Relaxed crystal structures

Sc5BS4 (I4/m), relaxed in r2SCAN:
{"group": "I4/m", "cell": {"a": 8.187, "c": 5.157}, "sites": [["Sc", "2a", 0, 0, 0], ["Sc", "8h", 0.2251, 0.4082, 0], ["B", "2b", 0, 0, 0.5], ["S", "8h", 0.0957, 0.6973, 0]]}

V3B2 (P4/mbm), relaxed in r2SCAN:
{"group": "P4/mbm", "cell": {"a": 5.701, "c": 3.007}, "sites": [["V", "2a", 0, 0, 0], ["V", "4h", 0.1783, 0.6783, 0.5], ["B", "4g", 0.3892, 0.8892, 0]]}

Ho5BTe4 (I4), relaxed in r2SCAN:
{"group": "I4", "cell": {"a": 9.501, "c": 5.98}, "sites": [["Ho", "2a", 0, 0, 0], ["Ho", "8c", 0.0904, 0.252, 0.4736], ["B", "2a", 0, 0, 0.4576], ["Te", "8c", 0.0885, 0.3078, 0.9741]]}

Ho5BTe4 (C2/m), relaxed in r2SCAN:
{"group": "C2/m", "cell": {"a": 14.3, "b": 4.12, "c": 10.539, "beta": 120.18}, "sites": [["B", "2a", 0, 0, 0], ["Ho", "2c", 0, 0, 0.5], ["Ho", "4i", 0.5762, 0, 0.9189], ["Ho", "4i", 0.171, 0, 0.2496], ["Te", "4i", 0.8069, 0, 0.1927], ["Te", "4i", 0.6115, 0, 0.4124]]}

Cr2B3 (Cmcm), relaxed in PBEsol:
{"group": "Cmcm", "cell": {"a": 2.894, "b": 18.039, "c": 2.929}, "sites": [["Cr", "4c", 0, 0.0719, 0.25], ["Cr", "4c", 0, 0.797, 0.25], ["B", "4c", 0, 0.381, 0.25], ["B", "4c", 0, 0.4763, 0.25], ["B", "4c", 0, 0.673, 0.25]]}

Nb3B2 (P4/mbm), relaxed in r2SCAN:
{"group": "P4/mbm", "cell": {"a": 6.206, "c": 3.296}, "sites": [["Nb", "2a", 0, 0, 0], ["Nb", "4h", 0.1784, 0.6784, 0.5], ["B", "4g", 0.3946, 0.8946, 0]]}

Sc5BSe4 (C2/m), relaxed in r2SCAN:
{"group": "C2/m", "cell": {"a": 12.731, "b": 3.741, "c": 9.399, "beta": 119.77}, "sites": [["B", "2a", 0, 0, 0], ["Sc", "2c", 0, 0, 0.5], ["Sc", "4i", 0.5825, 0, 0.9166], ["Sc", "4i", 0.1757, 0, 0.2604], ["Se", "4i", 0.8048, 0, 0.197], ["Se", "4i", 0.6069, 0, 0.4084]]}
